Relaxed structures from a DFT study of these cases:
- cleavage on the (310) plane of Al (Fm-3m)
- the (310) surface of Al (Fm-3m)

They can include metastable forms, forms that only their symmetry keeps from distorting, and reference structures, such as a clean host or a free molecule. Many lattices were held, and may come from another functional. Learned potentials proposed many of the starting structures, and made any amorphous part.

A slab (25 Al atoms), relaxed in r2SCAN with the first 7 atoms held:
25
Lattice="3.9881 0 0 0 6.3058 0 0 0 27.6" pbc="T T F"
Al 0 0 11.925
Al 1.994 1.892 12.556
Al 0 3.784 13.186
Al 1.994 5.676 13.817
Al 0 1.262 14.447
Al 1.994 3.153 15.078
Al 0 5.045 15.709
Al 1.994 1.948 6.371
Al 0 3.78 6.865
Al 1.994 5.713 7.416
Al 0 1.275 8.166
Al 1.994 3.187 8.812
Al 0 5.065 9.38
Al 1.994 0.623 10.036
Al 0 2.51 10.681
Al 1.994 4.412 11.3
Al 1.994 0.634 16.333
Al 0 2.536 16.953
Al 1.994 4.422 17.597
Al 0 6.286 18.253
Al 1.994 1.859 18.822
Al 0 3.77 19.468
Al 1.994 5.638 20.217
Al 0 1.266 20.769
Al 1.994 3.098 21.263

A slab (50 Al atoms), relaxed in r2SCAN with the first 14 atoms held:
50
Lattice="0 6.3058 0 -7.9763 0 0 0 0 27.6" pbc="T T F"
Al -3.988 0 11.925
Al 0 0 11.925
Al -5.982 1.892 12.556
Al -1.994 1.892 12.556
Al -3.988 3.783 13.186
Al 0 3.783 13.186
Al -5.982 5.675 13.817
Al -1.994 5.675 13.817
Al -3.988 1.261 14.448
Al 0 1.261 14.448
Al -5.982 3.153 15.078
Al -1.994 3.153 15.078
Al -3.988 5.045 15.709
Al 0 5.045 15.709
Al -5.982 1.94 6.371
Al -1.994 1.94 6.371
Al -3.988 3.77 6.865
Al 0 3.77 6.865
Al -5.982 5.707 7.417
Al -1.994 5.707 7.417
Al -3.988 1.267 8.163
Al 0 1.267 8.163
Al -5.982 3.18 8.811
Al -1.994 3.18 8.811
Al -3.988 5.059 9.382
Al 0 5.059 9.382
Al -5.982 0.62 10.037
Al -1.994 0.62 10.037
Al -3.988 2.507 10.679
Al 0 2.507 10.679
Al -5.982 4.408 11.3
Al -1.994 4.408 11.3
Al -5.982 0.636 16.334
Al -1.994 0.636 16.334
Al -3.988 2.537 16.955
Al 0 2.537 16.955
Al -5.982 4.424 17.597
Al -1.994 4.424 17.597
Al -3.988 6.291 18.252
Al 0 6.291 18.252
Al -5.982 1.864 18.823
Al -1.994 1.864 18.823
Al -3.988 3.778 19.47
Al 0 3.778 19.47
Al -5.982 5.643 20.217
Al -1.994 5.643 20.217
Al -3.988 1.274 20.769
Al 0 1.274 20.769
Al -5.982 3.104 21.263
Al -1.994 3.104 21.263

A slab (50 Al atoms), relaxed in r2SCAN with the first 12 atoms held:
50
Lattice="0 6.3058 0 -7.9763 0 0 0 0 28.3" pbc="T T F"
Al -5.982 1.892 12.556
Al -1.994 1.892 12.556
Al -3.988 3.784 13.186
Al 0 3.784 13.186
Al -5.982 5.676 13.817
Al -1.994 5.676 13.817
Al -3.988 1.262 14.447
Al 0 1.262 14.447
Al -5.982 3.153 15.078
Al -1.994 3.153 15.078
Al -3.988 5.045 15.708
Al 0 5.045 15.708
Al -5.983 1.98 6.402
Al -7.912 3.823 6.945
Al -4.048 3.822 6.943
Al -1.994 5.633 7.474
Al -5.982 5.757 7.451
Al -3.915 1.273 8.094
Al -0.071 1.275 8.11
Al -1.995 3.158 8.723
Al -5.98 3.165 8.868
Al -7.965 5.063 9.421
Al -3.998 5.065 9.416
Al -5.98 0.637 10.011
Al -1.996 0.618 10.052
Al -3.975 2.502 10.673
Al -0.012 2.498 10.676
Al -5.982 4.41 11.325
Al -1.993 4.39 11.284
Al -7.969 6.295 11.93
Al -3.994 6.292 11.929
Al -5.989 0.643 16.334
Al -1.987 0.646 16.335
Al 0.001 2.527 16.939
Al -3.989 2.548 16.98
Al -5.97 4.439 17.588
Al -2.006 4.435 17.591
Al -3.985 0.014 18.211
Al -0.002 6.3 18.253
Al -5.993 1.875 18.843
Al -1.983 1.872 18.848
Al -0.002 3.772 19.396
Al -3.986 3.779 19.541
Al -5.911 5.662 20.154
Al -2.066 5.664 20.17
Al 0 1.181 20.813
Al -3.988 1.305 20.79
Al -6.045 3.114 21.319
Al -1.934 3.115 21.321
Al -7.975 4.958 21.862
